Relaxed structures from a DFT study of B on C's site at the Si core of the basal 30° Shockley partial in SiC (P63mc)

They can include metastable forms and reference structures, such as a clean host or a free molecule. Learned potentials proposed many of the starting structures, and made any amorphous part.

The defect in the perfect supercell (BC447Si448, net moment 1 μB), relaxed in r2SCAN:
896
Lattice="18.6574 -20.1532 -1.5388 18.6574 20.1532 1.5388 0 0 12.3107" pbc="T T T"
Si 17.763 -17.621 -0.004
C 17.766 -15.729 0.001
Si 15.99 -15.11 -0.001
Si 21.324 -15.111 0.002
C 15.99 -13.223 0
C 21.323 -13.223 0.001
Si 14.213 -12.593 -0.001
Si 19.546 -12.593 0
Si 24.877 -12.594 0.001
C 14.214 -10.699 0
C 19.546 -10.698 0
C 24.877 -10.7 0
Si 10.661 -10.078 0
Si 15.991 -10.075 0
Si 21.323 -10.076 0
Si 26.654 -10.077 0
C 10.662 -8.189 0
C 15.992 -8.187 0
C 21.323 -8.188 0
C 26.654 -8.189 -0.001
Si 7.108 -7.56 0
Si 12.438 -7.557 0
Si 17.769 -7.556 0
Si 23.1 -7.557 0
Si 28.431 -7.558 -0.001
C 7.11 -5.666 0.001
C 12.439 -5.663 0.001
C 17.769 -5.662 0
C 23.1 -5.663 -0.001
C 28.43 -5.663 -0.002
Si 5.333 -5.044 0.002
Si 10.662 -5.04 0.001
Si 15.992 -5.039 0
Si 21.323 -5.039 0
Si 26.654 -5.04 -0.001
Si 31.985 -5.04 -0.003
C 5.335 -3.154 0.003
C 10.663 -3.151 0.002
C 15.993 -3.151 0.001
C 21.323 -3.151 0
C 26.653 -3.151 -0.002
C 31.984 -3.151 -0.004
Si 3.553 -2.528 0.008
Si 8.886 -2.521 0.002
Si 14.216 -2.52 0.001
Si 19.546 -2.52 0
Si 24.876 -2.52 -0.001
Si 30.206 -2.52 -0.003
C 3.56 -0.63 0.009
C 8.887 -0.625 0.004
C 14.216 -0.625 0.001
C 19.546 -0.626 0
C 24.876 -0.626 -0.001
C 30.203 -0.625 -0.002
C 35.495 -0.627 -0.026
Si 5.338 0.001 0.011
Si 10.663 -0.001 0.002
Si 15.993 -0.002 0.001
Si 21.323 -0.002 0
Si 20.44 -17.62 1.546
C 15.102 -15.736 1.538
C 20.435 -15.729 1.543
Si 18.656 -15.108 1.54
C 13.325 -13.225 1.538
C 18.657 -13.221 1.54
C 23.989 -13.223 1.541
Si 16.879 -12.592 1.539
Si 22.212 -12.593 1.54
C 11.549 -10.701 1.539
C 16.88 -10.698 1.539
C 22.212 -10.699 1.539
Si 13.326 -10.076 1.539
Si 18.657 -10.075 1.539
Si 23.989 -10.076 1.539
C 7.997 -8.191 1.539
C 13.327 -8.188 1.539
C 18.657 -8.187 1.539
C 23.988 -8.188 1.539
C 29.319 -8.189 1.538
Si 9.773 -7.559 1.539
Si 15.103 -7.557 1.539
Si 20.434 -7.557 1.539
Si 25.765 -7.558 1.538
C 9.774 -5.664 1.54
C 15.104 -5.662 1.539
C 20.434 -5.662 1.539
C 25.765 -5.663 1.538
C 31.096 -5.664 1.536
Si 7.998 -5.041 1.54
Si 13.327 -5.039 1.54
Si 18.658 -5.039 1.539
Si 23.988 -5.039 1.538
Si 29.319 -5.04 1.537
C 7.999 -3.152 1.541
C 13.328 -3.151 1.54
C 18.658 -3.151 1.539
C 23.988 -3.151 1.538
C 29.318 -3.151 1.536
Si 6.222 -2.522 1.542
Si 11.551 -2.52 1.541
Si 16.881 -2.52 1.539
Si 22.211 -2.52 1.538
Si 27.541 -2.52 1.537
Si 32.873 -2.52 1.535
B 0.897 -0.649 1.511
C 6.226 -0.626 1.547
C 11.551 -0.625 1.541
C 16.881 -0.625 1.54
C 22.211 -0.626 1.538
C 27.54 -0.625 1.537
C 32.867 -0.624 1.536
Si 8.001 -0.001 1.544
Si 13.328 -0.002 1.54
Si 18.658 -0.002 1.539
Si 23.987 -0.002 1.538
Si 29.316 -0.001 1.537
Si 34.642 0 1.529
C 7.998 1.888 1.542
C 13.327 1.887 1.54
C 18.657 1.886 1.539
C 23.988 1.887 1.538
C 29.317 1.888 1.537
C 34.647 1.89 1.536
Si 4.453 2.533 1.546
Si 9.775 2.519 1.541
Si 15.104 2.518 1.539
Si 20.434 2.517 1.538
Si 25.764 2.518 1.537
Si 31.093 2.519 1.536
C 4.449 4.424 1.542
C 9.774 4.414 1.54
C 15.104 4.412 1.539
C 20.434 4.412 1.538
C 25.765 4.412 1.538
C 31.094 4.414 1.538
Si 7.998 5.038 1.541
Si 13.327 5.036 1.54
Si 18.657 5.035 1.538
Si 23.988 5.036 1.538
Si 29.317 5.037 1.538
C 7.997 6.927 1.54
C 13.327 6.924 1.539
C 18.657 6.923 1.538
C 23.988 6.924 1.538
C 29.318 6.926 1.538
Si 11.55 7.556 1.539
Si 16.88 7.554 1.538
Si 22.211 7.554 1.538
Si 27.541 7.556 1.538
C 16.88 9.448 1.538
C 22.212 9.448 1.538
C 11.55 9.451 1.539
C 27.542 9.451 1.539
Si 13.326 10.074 1.538
Si 18.657 10.07 1.538
Si 23.989 10.071 1.538
C 13.326 11.963 1.537
C 18.657 11.957 1.536
C 23.99 11.958 1.537
Si 15.104 12.592 1.537
Si 20.435 12.587 1.537
C 15.104 14.488 1.536
C 20.435 14.478 1.538
Si 18.652 15.092 1.528
C 18.646 16.961 1.518
Si 16.881 17.628 1.529
Si 18.641 -20.097 1.581
C 18.651 -18.228 1.55
Si 2.716 0.027 1.589
C 2.682 1.915 1.55
Si 17.762 -17.613 3.088
C 17.765 -15.725 3.083
Si 15.988 -15.108 3.078
Si 21.324 -15.11 3.081
C 15.99 -13.222 3.078
C 21.323 -13.223 3.08
Si 14.213 -12.593 3.077
Si 19.546 -12.592 3.078
Si 24.877 -12.594 3.08
C 14.214 -10.699 3.078
C 19.546 -10.698 3.078
C 24.877 -10.7 3.079
Si 10.661 -10.078 3.078
Si 15.991 -10.075 3.078
Si 21.323 -10.075 3.078
Si 26.654 -10.077 3.078
C 10.662 -8.189 3.078
C 15.992 -8.187 3.078
C 21.323 -8.187 3.078
C 26.654 -8.189 3.077
Si 7.109 -7.561 3.079
Si 12.438 -7.558 3.078
Si 17.769 -7.556 3.078
Si 23.1 -7.557 3.078
Si 28.431 -7.558 3.077
C 7.111 -5.666 3.08
C 12.439 -5.663 3.078
C 17.769 -5.662 3.078
C 23.1 -5.663 3.077
C 28.43 -5.664 3.076
Si 5.334 -5.045 3.078
Si 10.662 -5.04 3.079
Si 15.992 -5.039 3.078
Si 21.323 -5.039 3.077
Si 26.653 -5.04 3.076
Si 31.985 -5.04 3.075
C 5.337 -3.155 3.081
C 10.663 -3.151 3.08
C 15.993 -3.151 3.078
C 21.323 -3.151 3.077
C 26.653 -3.151 3.076
C 31.984 -3.151 3.074
Si 3.559 -2.526 3.076
Si 8.887 -2.521 3.081
Si 14.216 -2.52 3.079
Si 19.546 -2.52 3.078
Si 24.876 -2.52 3.076
Si 30.207 -2.52 3.075
C 3.594 -0.627 3.107
C 8.888 -0.625 3.082
C 14.216 -0.625 3.079
C 19.546 -0.625 3.078
C 24.876 -0.626 3.077
C 30.205 -0.625 3.076
C 35.535 -0.623 3.072
Si 5.353 0 3.095
Si 10.664 -0.001 3.081
Si 15.993 -0.002 3.078
Si 21.323 -0.002 3.077
Si 26.652 -0.002 3.076
Si 31.98 0 3.074
C 5.338 1.891 3.084
C 10.663 1.887 3.08
C 15.992 1.887 3.078
C 21.323 1.886 3.077
C 26.652 1.887 3.076
C 31.982 1.889 3.076
Si 7.113 2.521 3.083
Si 12.44 2.518 3.079
Si 17.769 2.517 3.078
Si 23.099 2.517 3.077
Si 28.429 2.519 3.076
Si 33.758 2.522 3.075
C 7.11 4.416 3.081
C 12.439 4.413 3.079
C 17.769 4.412 3.077
C 23.099 4.412 3.077
C 28.429 4.413 3.076
Si 5.334 5.043 3.081
Si 10.662 5.037 3.079
Si 15.992 5.035 3.078
Si 21.323 5.035 3.077
Si 26.653 5.036 3.077
Si 31.982 5.039 3.077
C 10.662 6.926 3.079
C 15.992 6.923 3.077
C 21.323 6.923 3.077
C 26.653 6.925 3.077
Si 8.885 7.557 3.079
Si 14.215 7.555 3.078
Si 19.546 7.553 3.077
Si 24.876 7.555 3.077
Si 30.206 7.558 3.077
C 14.214 9.449 3.077
C 19.546 9.447 3.077
C 24.877 9.449 3.077
C 8.885 9.452 3.078
Si 10.662 10.075 3.078
Si 15.992 10.072 3.077
Si 21.323 10.07 3.077
Si 26.653 10.074 3.078
C 15.991 11.959 3.076
C 21.325 11.957 3.077
Si 12.438 12.594 3.076
Si 17.768 12.587 3.076
Si 23.104 12.585 3.078
C 17.768 14.479 3.075
C 23.11 14.474 3.079
Si 15.994 15.111 3.074
Si 21.334 15.091 3.078
C 15.994 17.002 3.073
C 21.346 16.961 3.08
Si 19.558 17.573 3.055
Si 18.654 -20.148 4.623
C 18.656 -18.26 4.617
Si 20.435 -17.631 4.621
C 15.101 -15.736 4.616
C 20.434 -15.736 4.619
Si 18.657 -15.108 4.62
C 13.325 -13.225 4.616
C 18.658 -13.221 4.618
C 23.989 -13.226 4.618
Si 16.88 -12.592 4.617
Si 22.212 -12.594 4.618
C 11.549 -10.701 4.616
C 16.88 -10.698 4.617
C 22.212 -10.699 4.617
Si 13.326 -10.076 4.617
Si 18.658 -10.075 4.617
Si 23.989 -10.076 4.617
C 7.997 -8.191 4.617
C 13.327 -8.188 4.617
C 18.657 -8.187 4.617
C 23.988 -8.188 4.617
C 29.319 -8.189 4.615
Si 9.773 -7.559 4.617
Si 15.104 -7.557 4.617
Si 20.434 -7.557 4.617
Si 25.765 -7.558 4.616
C 9.775 -5.664 4.618
C 15.104 -5.662 4.617
C 20.434 -5.662 4.616
C 25.765 -5.663 4.615
C 31.095 -5.664 4.614
Si 7.998 -5.041 4.618
Si 13.327 -5.039 4.617
Si 18.658 -5.039 4.617
Si 23.988 -5.039 4.616
Si 29.319 -5.04 4.614
C 8 -3.152 4.62
C 13.328 -3.151 4.618
C 18.658 -3.151 4.617
C 23.988 -3.151 4.615
C 29.318 -3.151 4.614
Si 6.223 -2.521 4.62
Si 11.551 -2.52 4.619
Si 16.881 -2.52 4.617
Si 22.211 -2.52 4.616
Si 27.541 -2.52 4.614
Si 32.873 -2.521 4.611
C 0.893 -0.622 4.624
C 6.234 -0.626 4.63
C 11.552 -0.625 4.62
C 16.881 -0.625 4.617
C 22.211 -0.626 4.616
C 27.54 -0.625 4.615
C 32.87 -0.624 4.612
Si 2.676 0 4.626
Si 8.005 -0.001 4.625
Si 13.328 -0.002 4.618
Si 18.658 -0.002 4.617
Si 23.987 -0.002 4.615
Si 29.316 -0.001 4.614
Si 34.645 0.006 4.619
C 2.667 1.89 4.622
C 8 1.888 4.621
C 13.328 1.887 4.618
C 18.657 1.886 4.617
C 23.987 1.887 4.615
C 29.317 1.888 4.614
C 34.648 1.893 4.615
Si 4.446 2.521 4.621
Si 9.776 2.519 4.62
Si 15.104 2.518 4.617
Si 20.434 2.517 4.616
Si 25.764 2.518 4.615
Si 31.093 2.52 4.614
C 4.443 4.416 4.619
C 9.774 4.414 4.618
C 15.104 4.412 4.617
C 20.434 4.412 4.616
C 25.764 4.412 4.615
C 31.094 4.415 4.615
Si 7.998 5.038 4.619
Si 13.327 5.036 4.617
Si 18.657 5.035 4.616
Si 23.988 5.036 4.616
Si 29.317 5.038 4.615
C 7.997 6.927 4.618
C 13.327 6.924 4.617
C 18.657 6.923 4.616
C 23.988 6.924 4.616
C 29.318 6.926 4.616
Si 11.55 7.556 4.617
Si 16.88 7.554 4.616
Si 22.211 7.554 4.616
Si 27.541 7.556 4.616
C 16.88 9.448 4.616
C 22.212 9.448 4.616
C 11.55 9.451 4.616
C 27.542 9.451 4.616
Si 13.327 10.074 4.616
Si 18.658 10.071 4.616
Si 23.989 10.071 4.617
C 13.327 11.963 4.615
C 18.657 11.958 4.616
C 23.99 11.958 4.618
Si 15.104 12.593 4.614
Si 20.436 12.587 4.617
C 15.104 14.488 4.613
C 20.437 14.478 4.617
Si 18.657 15.096 4.617
C 18.654 16.975 4.623
Si 16.89 17.631 4.608
C 15.993 17.002 6.149
Si 19.546 17.631 6.145
Si 17.766 -17.629 6.157
C 17.767 -15.735 6.156
Si 15.99 -15.112 6.155
Si 21.322 -15.114 6.159
C 15.991 -13.224 6.155
C 21.323 -13.225 6.157
Si 14.214 -12.594 6.155
Si 19.547 -12.591 6.156
Si 24.877 -12.595 6.157
C 14.215 -10.7 6.155
C 19.546 -10.698 6.156
C 24.877 -10.701 6.156
Si 10.661 -10.078 6.155
Si 15.992 -10.075 6.155
Si 21.323 -10.075 6.156
Si 26.654 -10.078 6.156
C 10.662 -8.189 6.156
C 15.992 -8.187 6.156
C 21.323 -8.187 6.155
C 26.653 -8.189 6.155
Si 7.108 -7.559 6.156
Si 12.438 -7.557 6.156
Si 17.769 -7.556 6.156
Si 23.1 -7.557 6.155
Si 28.43 -7.558 6.154
C 7.108 -5.664 6.157
C 12.439 -5.663 6.156
C 17.769 -5.662 6.155
C 23.1 -5.663 6.155
C 28.43 -5.664 6.153
Si 5.331 -5.041 6.156
Si 10.662 -5.04 6.157
Si 15.992 -5.039 6.156
Si 21.323 -5.039 6.155
Si 26.653 -5.04 6.154
Si 31.984 -5.041 6.152
C 5.331 -3.151 6.158
C 10.663 -3.151 6.158
C 15.993 -3.151 6.156
C 21.323 -3.151 6.155
C 26.653 -3.151 6.153
C 31.983 -3.151 6.151
Si 3.554 -2.521 6.157
Si 8.887 -2.52 6.159
Si 14.216 -2.52 6.157
Si 19.546 -2.52 6.155
Si 24.876 -2.52 6.154
Si 30.206 -2.52 6.152
C 3.557 -0.625 6.166
C 8.89 -0.625 6.163
C 14.216 -0.625 6.157
C 19.546 -0.625 6.155
C 24.875 -0.626 6.154
C 30.205 -0.625 6.152
C 35.537 -0.623 6.151
Si 5.335 -0.001 6.163
Si 10.665 -0.001 6.16
Si 15.993 -0.002 6.156
Si 21.323 -0.002 6.155
Si 26.651 -0.001 6.153
Si 31.981 0 6.153
C 5.332 1.888 6.161
C 10.663 1.887 6.158
C 15.992 1.887 6.156
C 21.323 1.886 6.155
C 26.652 1.887 6.154
C 31.981 1.889 6.153
Si 7.109 2.519 6.159
Si 12.44 2.518 6.157
Si 17.769 2.517 6.155
Si 23.099 2.517 6.154
Si 28.428 2.519 6.153
Si 33.756 2.523 6.155
C 7.108 4.414 6.158
C 12.439 4.413 6.156
C 17.769 4.412 6.155
C 23.099 4.412 6.155
C 28.429 4.413 6.154
Si 5.331 5.039 6.158
Si 10.662 5.037 6.157
Si 15.992 5.035 6.155
Si 21.323 5.035 6.155
Si 26.652 5.037 6.154
Si 31.981 5.04 6.154
C 10.662 6.926 6.156
C 15.992 6.924 6.155
C 21.323 6.923 6.155
C 26.653 6.925 6.155
Si 8.885 7.557 6.157
Si 14.215 7.555 6.155
Si 19.546 7.554 6.155
Si 24.876 7.555 6.155
Si 30.206 7.558 6.155
C 14.215 9.45 6.155
C 19.546 9.448 6.155
C 24.877 9.449 6.156
C 8.885 9.452 6.156
Si 10.662 10.075 6.155
Si 15.992 10.072 6.154
Si 21.323 10.071 6.155
Si 26.653 10.074 6.156
C 15.991 11.96 6.154
C 21.324 11.959 6.156
Si 12.438 12.594 6.154
Si 17.768 12.588 6.155
Si 23.1 12.592 6.155
C 17.767 14.479 6.157
C 23.101 14.487 6.156
Si 15.993 15.111 6.152
Si 21.323 15.111 6.154
C 21.324 17.003 6.155
C 18.653 -18.262 7.693
Si 20.432 -17.634 7.7
C 15.1 -15.736 7.692
C 20.432 -15.738 7.697
Si 18.656 -15.109 7.694
C 13.325 -13.225 7.693
C 18.658 -13.222 7.694
C 23.988 -13.227 7.696
Si 16.88 -12.593 7.694
Si 22.212 -12.595 7.696
C 11.549 -10.701 7.694
C 16.88 -10.699 7.694
C 22.212 -10.7 7.695
Si 13.326 -10.076 7.694
Si 18.657 -10.075 7.694
Si 23.988 -10.077 7.694
C 7.996 -8.19 7.695
C 13.327 -8.188 7.694
C 18.657 -8.187 7.694
C 23.988 -8.188 7.694
C 29.318 -8.19 7.693
Si 9.773 -7.558 7.695
Si 15.104 -7.557 7.694
Si 20.435 -7.557 7.694
Si 25.765 -7.558 7.694
C 9.773 -5.663 7.695
C 15.104 -5.662 7.695
C 20.434 -5.662 7.694
C 25.765 -5.663 7.693
C 31.095 -5.664 7.691
Si 7.996 -5.04 7.696
Si 13.327 -5.039 7.695
Si 18.658 -5.039 7.694
Si 23.988 -5.039 7.693
Si 29.318 -5.04 7.692
C 7.996 -3.151 7.697
C 13.328 -3.151 7.696
C 18.658 -3.151 7.694
C 23.988 -3.151 7.693
C 29.317 -3.151 7.691
Si 6.219 -2.521 7.698
Si 11.551 -2.52 7.696
Si 16.881 -2.52 7.695
Si 22.211 -2.52 7.694
Si 27.541 -2.52 7.692
Si 32.871 -2.521 7.689
C 0.887 -0.625 7.694
C 6.22 -0.625 7.702
C 11.552 -0.625 7.698
C 16.881 -0.625 7.695
C 22.211 -0.626 7.694
C 27.539 -0.625 7.691
C 32.868 -0.625 7.689
Si 2.665 -0.001 7.703
Si 7.997 -0.002 7.7
Si 13.328 -0.002 7.696
Si 18.658 -0.002 7.694
Si 23.987 -0.002 7.693
Si 29.314 -0.001 7.69
Si 34.644 0.001 7.69
C 2.664 1.889 7.7
C 7.997 1.887 7.698
C 13.328 1.887 7.696
C 18.657 1.886 7.694
C 23.987 1.886 7.693
C 29.316 1.888 7.691
C 34.646 1.89 7.691
Si 4.442 2.519 7.699
Si 9.774 2.518 7.697
Si 15.104 2.518 7.695
Si 20.434 2.517 7.694
Si 25.764 2.518 7.693
Si 31.091 2.521 7.691
C 4.442 4.414 7.697
C 9.773 4.413 7.696
C 15.104 4.412 7.694
C 20.434 4.412 7.694
C 25.764 4.412 7.693
C 31.093 4.415 7.692
Si 7.996 5.037 7.697
Si 13.327 5.036 7.695
Si 18.657 5.035 7.694
Si 23.988 5.036 7.693
Si 29.317 5.038 7.693
C 7.996 6.926 7.696
C 13.327 6.925 7.694
C 18.657 6.923 7.694
C 23.988 6.924 7.694
C 29.318 6.926 7.694
Si 11.55 7.556 7.695
Si 16.881 7.554 7.694
Si 22.211 7.554 7.694
Si 27.541 7.557 7.694
C 16.881 9.449 7.693
C 22.212 9.449 7.694
C 11.55 9.451 7.694
C 27.542 9.451 7.694
Si 13.327 10.074 7.694
Si 18.658 10.071 7.693
Si 23.988 10.073 7.694
C 13.327 11.963 7.692
C 18.658 11.959 7.693
C 23.989 11.962 7.695
Si 15.104 12.593 7.692
Si 20.435 12.592 7.694
C 15.103 14.488 7.69
C 20.435 14.488 7.694
Si 18.657 15.111 7.691
C 18.658 17.002 7.689
Si 16.881 17.632 7.689
Si 17.759 -17.618 9.226
C 17.763 -15.727 9.228
Si 15.988 -15.109 9.231
Si 21.322 -15.114 9.237
C 15.99 -13.222 9.232
C 21.323 -13.225 9.234
Si 14.213 -12.593 9.232
Si 19.546 -12.593 9.233
Si 24.877 -12.594 9.234
C 14.214 -10.699 9.233
C 19.546 -10.699 9.233
C 24.877 -10.7 9.233
Si 10.661 -10.078 9.233
Si 15.992 -10.076 9.233
Si 21.323 -10.076 9.233
Si 26.654 -10.077 9.233
C 10.662 -8.189 9.233
C 15.992 -8.187 9.233
C 21.323 -8.188 9.233
C 26.654 -8.189 9.232
Si 7.108 -7.559 9.233
Si 12.438 -7.557 9.233
Si 17.769 -7.556 9.233
Si 23.1 -7.557 9.233
Si 28.43 -7.558 9.232
C 7.108 -5.664 9.234
C 12.439 -5.663 9.234
C 17.769 -5.662 9.233
C 23.1 -5.663 9.232
C 28.43 -5.663 9.231
Si 5.33 -5.041 9.235
Si 10.662 -5.04 9.234
Si 15.992 -5.039 9.233
Si 21.323 -5.039 9.233
Si 26.653 -5.04 9.232
Si 31.983 -5.041 9.229
C 5.33 -3.151 9.236
C 10.662 -3.151 9.235
C 15.993 -3.151 9.234
C 21.323 -3.151 9.233
C 26.653 -3.151 9.231
C 31.981 -3.152 9.228
Si 3.552 -2.521 9.238
Si 8.885 -2.52 9.235
Si 14.216 -2.52 9.234
Si 19.546 -2.52 9.233
Si 24.876 -2.52 9.232
Si 30.205 -2.52 9.229
C 3.55 -0.625 9.245
C 8.886 -0.625 9.237
C 14.216 -0.625 9.235
C 19.546 -0.626 9.233
C 24.875 -0.626 9.232
C 30.2 -0.625 9.228
C 35.53 -0.625 9.226
Si 5.328 -0.002 9.241
Si 10.663 -0.001 9.236
Si 15.993 -0.002 9.234
Si 21.323 -0.002 9.233
Si 26.652 -0.002 9.231
Si 31.974 -0.001 9.226
Si 37.304 0.002 9.229
C 5.329 1.888 9.239
C 10.662 1.887 9.235
C 15.993 1.887 9.234
C 21.323 1.886 9.232
C 26.652 1.887 9.231
C 31.979 1.889 9.229
Si 7.107 2.519 9.237
Si 12.439 2.518 9.234
Si 17.769 2.517 9.233
Si 23.099 2.517 9.232
Si 28.428 2.519 9.231
Si 33.755 2.523 9.229
C 7.107 4.413 9.235
C 12.439 4.413 9.234
C 17.769 4.412 9.233
C 23.099 4.412 9.232
C 28.429 4.413 9.232
Si 5.33 5.038 9.236
Si 10.662 5.037 9.234
Si 15.992 5.036 9.233
Si 21.323 5.035 9.232
Si 26.652 5.037 9.232
Si 31.981 5.04 9.231
C 10.662 6.925 9.234
C 15.992 6.924 9.233
C 21.323 6.923 9.232
C 26.653 6.925 9.232
Si 8.885 7.557 9.234
Si 14.215 7.555 9.233
Si 19.546 7.554 9.232
Si 24.876 7.556 9.232
Si 30.206 7.558 9.232
C 19.547 9.448 9.232
C 24.877 9.45 9.233
C 8.885 9.452 9.233
C 14.215 9.45 9.232
Si 10.661 10.075 9.233
Si 15.992 10.073 9.232
Si 21.323 10.073 9.232
Si 26.653 10.075 9.233
C 15.992 11.961 9.231
C 21.323 11.962 9.232
Si 12.438 12.594 9.231
Si 17.769 12.592 9.231
Si 23.1 12.594 9.233
C 17.768 14.487 9.229
C 23.1 14.489 9.234
Si 15.992 15.111 9.229
Si 21.322 15.112 9.234
C 15.991 17.001 9.227
C 21.322 17.002 9.235
Si 19.545 17.631 9.231
C 18.64 -18.237 10.759
Si 20.43 -17.634 10.779
C 15.102 -15.736 10.771
C 20.433 -15.736 10.775
Si 18.656 -15.111 10.771
C 13.325 -13.225 10.771
C 18.657 -13.223 10.772
C 23.989 -13.224 10.772
Si 16.88 -12.593 10.771
Si 22.212 -12.594 10.773
C 11.549 -10.701 10.772
C 16.88 -10.699 10.772
C 22.212 -10.699 10.772
Si 13.326 -10.076 10.772
Si 18.657 -10.075 10.772
Si 23.989 -10.076 10.772
C 7.997 -8.19 10.772
C 13.327 -8.188 10.772
C 18.657 -8.187 10.772
C 23.988 -8.188 10.772
C 29.319 -8.189 10.771
Si 9.773 -7.558 10.772
Si 15.103 -7.557 10.772
Si 20.434 -7.557 10.772
Si 25.765 -7.558 10.771
C 9.774 -5.664 10.773
C 15.104 -5.662 10.772
C 20.434 -5.662 10.772
C 25.765 -5.663 10.771
C 31.095 -5.664 10.769
Si 7.997 -5.041 10.773
Si 13.327 -5.039 10.773
Si 18.658 -5.039 10.772
Si 23.988 -5.039 10.771
Si 29.319 -5.04 10.77
C 7.997 -3.151 10.774
C 13.327 -3.151 10.773
C 18.658 -3.151 10.772
C 23.988 -3.151 10.771
C 29.318 -3.151 10.769
Si 6.22 -2.522 10.775
Si 11.551 -2.52 10.774
Si 16.881 -2.52 10.772
Si 22.211 -2.52 10.771
Si 27.541 -2.52 10.77
Si 32.869 -2.521 10.766
C 0.878 -0.629 10.76
C 6.22 -0.626 10.778
C 11.551 -0.625 10.774
C 16.881 -0.625 10.773
C 22.211 -0.626 10.771
C 27.54 -0.625 10.77
C 32.855 -0.625 10.76
Si 2.655 -0.003 10.789
Si 7.998 -0.001 10.777
Si 13.328 -0.002 10.773
Si 18.658 -0.002 10.772
Si 23.988 -0.002 10.771
Si 29.316 -0.001 10.769
Si 34.626 0 10.757
C 2.662 1.887 10.78
C 7.997 1.887 10.775
C 13.327 1.887 10.773
C 18.657 1.886 10.772
C 23.988 1.886 10.771
C 29.317 1.887 10.77
C 34.642 1.892 10.765
Si 4.44 2.518 10.778
Si 9.774 2.519 10.774
Si 15.104 2.518 10.772
Si 20.434 2.517 10.771
Si 25.764 2.518 10.771
Si 31.093 2.519 10.769
C 4.441 4.414 10.776
C 9.774 4.413 10.773
C 15.104 4.412 10.772
C 20.434 4.412 10.771
C 25.764 4.412 10.771
C 31.094 4.414 10.77
Si 7.997 5.038 10.773
Si 13.327 5.036 10.772
Si 18.657 5.035 10.771
Si 23.988 5.036 10.771
Si 29.317 5.037 10.771
C 7.997 6.926 10.773
C 13.327 6.925 10.772
C 18.657 6.923 10.771
C 23.988 6.924 10.771
C 29.318 6.926 10.771
Si 11.55 7.556 10.772
Si 16.881 7.554 10.771
Si 22.211 7.554 10.771
Si 27.541 7.557 10.771
C 16.88 9.449 10.771
C 22.212 9.448 10.771
C 11.55 9.451 10.772
C 27.542 9.451 10.771
Si 13.326 10.074 10.771
Si 18.658 10.071 10.77
Si 23.988 10.073 10.771
C 13.326 11.963 10.77
C 18.658 11.958 10.768
C 23.988 11.962 10.772
Si 15.103 12.592 10.769
Si 20.434 12.592 10.771
C 15.102 14.487 10.767
C 20.434 14.487 10.772
Si 18.655 15.109 10.769
C 18.654 16.999 10.766
Si 16.878 17.631 10.767
Si 26.652 -0.002 12.309
Si 31.979 -0.001 12.306
Si 37.253 0.026 12.285
C 5.333 1.889 12.317
C 10.662 1.887 12.313
C 15.992 1.887 12.311
C 21.323 1.886 12.31
C 26.652 1.887 12.309
C 31.981 1.888 12.308
Si 7.11 2.52 12.314
Si 12.439 2.518 12.312
Si 17.769 2.517 12.311
Si 23.099 2.517 12.31
Si 28.429 2.518 12.309
Si 33.757 2.522 12.307
C 7.109 4.415 12.313
C 12.439 4.413 12.311
C 17.769 4.412 12.31
C 23.099 4.412 12.31
C 28.43 4.413 12.309
Si 5.333 5.042 12.312
Si 10.662 5.037 12.312
Si 15.992 5.035 12.311
Si 21.323 5.035 12.31
Si 26.653 5.036 12.31
Si 31.982 5.039 12.309
C 10.662 6.926 12.311
C 15.992 6.924 12.31
C 21.323 6.923 12.31
C 26.653 6.925 12.31
Si 8.885 7.557 12.311
Si 14.215 7.555 12.311
Si 19.546 7.554 12.31
Si 24.876 7.555 12.31
Si 30.206 7.558 12.31
C 14.214 9.449 12.31
C 19.546 9.448 12.309
C 24.877 9.449 12.31
C 8.885 9.452 12.311
Si 10.662 10.075 12.31
Si 15.991 10.071 12.309
Si 21.323 10.071 12.309
Si 26.653 10.074 12.31
C 15.99 11.959 12.308
C 21.324 11.959 12.309
Si 12.438 12.594 12.309
Si 17.767 12.586 12.305
Si 23.1 12.592 12.311
C 17.764 14.474 12.301
C 23.1 14.487 12.312
Si 15.991 15.109 12.305
Si 21.322 15.11 12.313
C 15.988 16.998 12.303
C 21.321 17 12.314
Si 19.539 17.626 12.312
